Relaxed surfaces of AlGaSe3 (Cc)

Miller indices refer to the conventional cell with roughly a = 6.7 Å, b = 11.6 Å, c = 6.7 Å, beta = 108.9°. A slab's termination, or an adsorbate's site, needn't be the most stable one. Unless it was free, the lattice is the bulk crystal's, which may come from another functional.

A (20-1) slab (8 Al, 8 Ga and 24 Se atoms), relaxed in r2SCAN+rVV10 with the first 15 atoms held:
40
Lattice="8.6209 0 0 -0.8529 8.5786 0 0 0 27.4368" pbc="T T F"
Se 5.776 1.173 11.984
Se 2.436 6.979 11.984
Se -0.133 4.055 12.111
Al 4.207 5.395 12.504
Ga 6.688 8.132 12.526
Se 0.731 0.742 13.656
Se 3.243 3.49 13.655
Se 5.899 6.336 13.782
Al 4.995 1.885 14.175
Ga 1.664 7.724 14.198
Se 6.795 3.033 15.326
Se 0.661 5.805 15.327
Se 4.226 0.109 15.453
Al -0.056 1.448 15.847
Ga 2.426 4.185 15.869
Se 4.091 3.019 6.935
Se 0.395 8.502 6.941
Al 5.385 1.399 7.904
Ga 2.18 7.388 7.876
Se 4.474 7.665 7.926
Se 1.423 5.206 8.644
Se 7.471 2.336 8.652
Al 0.687 0.752 9.08
Ga 3.192 3.516 9.082
Se 2.477 1.637 10.318
Se 4.969 4.708 10.311
Se 7.492 7.458 10.314
Ga 6.747 3.13 10.887
Al 0.608 5.852 10.853
Se 6.8 8.088 16.937
Se 4.263 5.314 16.965
Se 1.658 2.368 17.12
Ga 6.072 3.683 17.606
Al -0.032 6.489 17.579
Ga 6.381 0.213 18.833
Se 7.743 4.733 18.824
Al 3.432 6.496 18.844
Se 5.038 2.043 18.955
Se 1.473 7.626 18.97
Se 5.078 7.091 20.355

A (11-2) slab (8 Al, 8 Ga and 24 Se atoms), relaxed in r2SCAN+rVV10 with the first 16 atoms held:
40
Lattice="6.7019 0 0 1.0977 11.4844 0 0 0 27.4396" pbc="T T F"
Se 1.871 4.804 11.228
Ga 7.359 6.884 11.729
Se 7.537 11.408 11.795
Ga 5.282 2.031 12.315
Se 5.173 6.486 12.427
Se 2.95 1.504 12.816
Al 1.781 3.576 13.325
Se 1.945 8.123 13.393
Al 7.47 10.191 13.9
Se 6.31 3.202 14.046
Se 5.162 9.68 14.439
Ga 2.849 0.276 14.94
Se 3.027 4.799 15.007
Ga 1.87 6.907 15.526
Se 1.761 11.362 15.639
Se 6.241 6.38 16.027
Se 3.027 9.61 6.759
Se 7.012 11.462 8.104
Se 2.364 2.086 8.17
Al 2.932 11.292 8.341
Se 4.092 6.231 8.439
Ga 3.122 8.322 8.738
Ga 4.535 1.794 8.813
Se 7.433 8.051 9.59
Al 6.364 10.159 10.033
Se 5.539 3.346 10.26
Se 3.951 10.096 10.328
Al 4.16 5.415 10.618
Se 4.103 1.456 16.644
Al 5.063 8.545 16.651
Al 2.993 3.522 17.072
Se 2.862 8.059 17.269
Se 0.726 2.999 17.703
Ga 5.938 4.837 17.766
Se 6.304 9.579 18.309
Ga 3.958 0.047 18.779
Se 3.942 4.722 18.857
Al 0.352 1.229 19.348
Se 2.915 11.029 19.645
Se 5.064 1.395 20.413

A (101) slab (12 Al, 12 Ga and 36 Se atoms), relaxed in r2SCAN+rVV10 with the first 20 atoms held:
60
Lattice="11.1426 0 0 0 11.5729 0 0 0 23.5405" pbc="T T F"
Al 8.372 1.036 10.814
Ga 2.821 1.056 10.807
Se 4.222 2.917 10.817
Se 9.793 2.869 10.817
Ga 8.393 4.731 10.807
Al 2.8 4.75 10.814
Se 4.082 6.809 10.82
Se 9.646 6.827 10.804
Se 4.075 10.533 10.804
Se 9.653 10.551 10.82
Se 1.297 1.022 12.737
Se 6.861 1.04 12.721
Se 1.29 4.746 12.721
Se 6.868 4.764 12.737
Ga 0.036 6.842 12.723
Al 5.586 6.823 12.731
Se 1.436 8.704 12.734
Se 7.008 8.656 12.734
Al 0.015 10.537 12.731
Ga 5.607 10.517 12.723
Se 3.578 2.882 6.096
Se 9.149 2.905 6.096
Se 4.248 6.669 6.828
Se 9.819 10.69 6.828
Se 9.798 6.652 6.857
Se 4.227 10.708 6.857
Ga 8.636 1.021 7.335
Ga 3.065 4.765 7.335
Al 3.047 1.023 7.358
Al 8.618 4.764 7.358
Ga 5.531 6.894 8.809
Al 11.093 6.851 8.812
Se 1.424 8.652 8.775
Se 6.995 8.707 8.775
Al 5.522 10.508 8.812
Ga 11.103 10.465 8.809
Se 1.262 1.065 8.925
Se 6.845 1.055 8.938
Se 1.273 4.731 8.938
Se 6.833 4.722 8.925
Se 9.63 6.84 14.618
Se 4.05 6.851 14.598
Se 4.059 10.519 14.618
Se 9.622 10.508 14.598
Al 2.742 1.068 14.725
Ga 8.314 1.102 14.735
Ga 2.743 4.684 14.735
Al 8.314 4.718 14.725
Se 4.21 2.871 14.772
Se 9.782 2.915 14.772
Al 0.269 6.796 16.195
Ga 5.845 6.82 16.188
Ga 0.274 10.539 16.188
Al 5.84 10.563 16.195
Se 1.461 0.868 16.689
Se 7.017 0.881 16.708
Se 1.446 4.905 16.708
Se 7.032 4.919 16.689
Se 0.796 8.664 17.44
Se 6.368 8.695 17.44

A (111) slab (6 Al, 6 Ga and 18 Se atoms), relaxed in r2SCAN+rVV10 with the first 10 atoms held:
30
Lattice="6.7019 0 0 -2.0711 10.1347 0 0 0 23.7021" pbc="T T F"
Se 5.951 1.98 10.63
Se 1.578 7.049 10.609
Al 4.704 3.958 11.272
Ga 0.29 9.015 11.271
Se 2.532 3.388 11.851
Se 4.806 8.475 11.866
Al 5.884 0.356 12.44
Ga 1.504 5.398 12.427
Se 3.576 0.002 13.093
Se -0.828 5.085 13.083
Se 4.681 2.468 6.892
Se 0.29 7.528 6.922
Se 1.265 4.007 7.906
Se 3.625 9.088 7.865
Ga 3.541 4.109 8.039
Al -0.808 9.184 8.05
Ga 4.789 0.951 8.701
Al 0.381 6.025 8.717
Se 2.423 0.56 9.487
Se 4.751 5.61 9.499
Se 0.412 1.473 14.203
Se 2.723 6.542 14.223
Ga 5.87 3.517 15.005
Al 1.501 8.576 14.991
Ga 4.686 9.71 15.649
Al 2.354 4.676 15.67
Se 3.761 2.893 15.833
Se -0.596 7.928 15.816
Se 0.386 4.434 16.812
Se 2.698 9.486 16.788
